Relaxed crystal structures

CsLiBr2 (P4/nmm), relaxed in r2SCAN:
{"group": "P4/nmm", "origin": 2, "cell": {"a": 5.188, "c": 9.937}, "sites": [["Cs", "2c", 0.25, 0.25, 0.7006], ["Li", "2c", 0.25, 0.25, 0.0841], ["Br", "2c", 0.25, 0.25, 0.3349], ["Br", "2a", 0.75, 0.25, 0]]}

Cs2LiVS4 (Fddd), relaxed in r2SCAN:
{"group": "Fddd", "origin": 2, "cell": {"a": 5.794, "b": 13.826, "c": 24.594}, "sites": [["Cs", "16g", 0.125, 0.125, 0.4492], ["Li", "8b", 0.125, 0.125, 0.625], ["V", "8a", 0.125, 0.125, 0.125], ["S", "32h", 0.3437, 0.0352, 0.1745]]}

Cs2LiVS4 (Fddd), relaxed in r2SCAN:
{"group": "Fddd", "origin": 2, "cell": {"a": 5.876, "b": 13.848, "c": 24.58}, "sites": [["Cs", "16g", 0.125, 0.125, 0.4478], ["V", "8b", 0.125, 0.125, 0.625], ["Li", "8a", 0.125, 0.125, 0.125], ["S", "32h", 0.4096, 0.036, 0.1749]]}

Cs2LiTaS4 (Fddd), relaxed in r2SCAN:
{"group": "Fddd", "origin": 2, "cell": {"a": 6.006, "b": 14.1, "c": 24.962}, "sites": [["Cs", "16g", 0.125, 0.125, 0.4477], ["Ta", "8b", 0.125, 0.125, 0.625], ["Li", "8a", 0.125, 0.125, 0.125], ["S", "32h", 0.3991, 0.0329, 0.1763]]}

Cs2LiTaS4 (Fddd), relaxed in HSE06:
{"group": "Fddd", "origin": 2, "cell": {"a": 6.018, "b": 14.249, "c": 25.098}, "sites": [["Cs", "16g", 0.125, 0.125, 0.4479], ["Ta", "8b", 0.125, 0.125, 0.625], ["Li", "8a", 0.125, 0.125, 0.125], ["S", "32h", 0.4001, 0.0339, 0.1759]]}

Cs2LiPS4 (Fddd), relaxed in r2SCAN:
{"group": "Fddd", "origin": 2, "cell": {"a": 5.969, "b": 13.656, "c": 24.406}, "sites": [["Cs", "16g", 0.125, 0.125, 0.4463], ["P", "8b", 0.125, 0.125, 0.625], ["Li", "8a", 0.125, 0.125, 0.125], ["S", "32h", 0.4212, 0.0398, 0.1732]]}

Cs2LiPS4 (C2/c), relaxed in r2SCAN:
{"group": "C2/c", "cell": {"a": 13.603, "b": 5.989, "c": 13.887, "beta": 118.47}, "sites": [["Cs", "8f", 0.1624, 0.1814, 0.1045], ["Li", "4e", 0, 0.3913, 0.25], ["P", "4e", 0, 0.89, 0.25], ["S", "8f", 0.0559, 0.3133, 0.6668], ["S", "8f", 0.126, 0.0923, 0.3576]]}

Cs2LiPS4 (Cmc21), relaxed in r2SCAN:
{"group": "Cmc2_1", "cell": {"a": 7.022, "b": 13.805, "c": 9.687}, "sites": [["Cs", "4a", 0, 0.119, 0.67], ["Cs", "4a", 0, 0.4371, 0.8058], ["Li", "4a", 0, 0.2825, 0.378], ["P", "4a", 0, 0.1802, 0.1078], ["S", "4a", 0, 0.3279, 0.1337], ["S", "4a", 0, 0.119, 0.3015], ["S", "8b", 0.238, 0.1339, 0.0055]]}

Rb2LiPS4 (C2/c), relaxed in r2SCAN:
{"group": "C2/c", "cell": {"a": 13.121, "b": 5.926, "c": 13.2, "beta": 119.44}, "sites": [["Rb", "8f", 0.1659, 0.1674, 0.1091], ["Li", "4e", 0, 0.3818, 0.25], ["P", "4e", 0, 0.8794, 0.25], ["S", "8f", 0.0529, 0.3229, 0.6579], ["S", "8f", 0.1352, 0.0823, 0.362]]}

CsLiCl2 (C2/c), relaxed in PBEsol:
{"group": "C2/c", "cell": {"a": 7.164, "b": 13.586, "c": 9.623, "beta": 97.71}, "sites": [["Cs", "8f", 0.2239, 0.0954, 0.4373], ["Li", "8f", 0.2609, 0.3012, 0.1347], ["Cl", "4e", 0, 0.3079, 0.25], ["Cl", "4e", 0, 0.8981, 0.25], ["Cl", "8f", 0.3018, 0.1327, 0.0907]]}

Cs2LiPS4 (C2), relaxed in r2SCAN:
{"group": "C2", "cell": {"a": 7.404, "b": 12.175, "c": 5.909, "beta": 112.88}, "sites": [["Cs", "2a", 0, 0.357, 0], ["Cs", "2b", 0, 0.6471, 0.5], ["P", "2a", 0, -0.0017, 0], ["Li", "2b", 0, 0.0049, 0.5], ["S", "4c", 0.1741, 0.096, 0.8851], ["S", "4c", 0.169, 0.9028, 0.2918]]}

Cs2LiPS4 (Imm2), relaxed in r2SCAN:
{"group": "Imm2", "cell": {"a": 7.169, "b": 11.587, "c": 5.916}, "sites": [["Cs", "4d", 0, 0.3121, 0], ["P", "2a", 0, 0, 0.3053], ["Li", "2a", 0, 0, 0.8068], ["S", "4c", 0.2326, 0, 0.1058], ["S", "4d", 0, 0.1435, 0.5103]]}
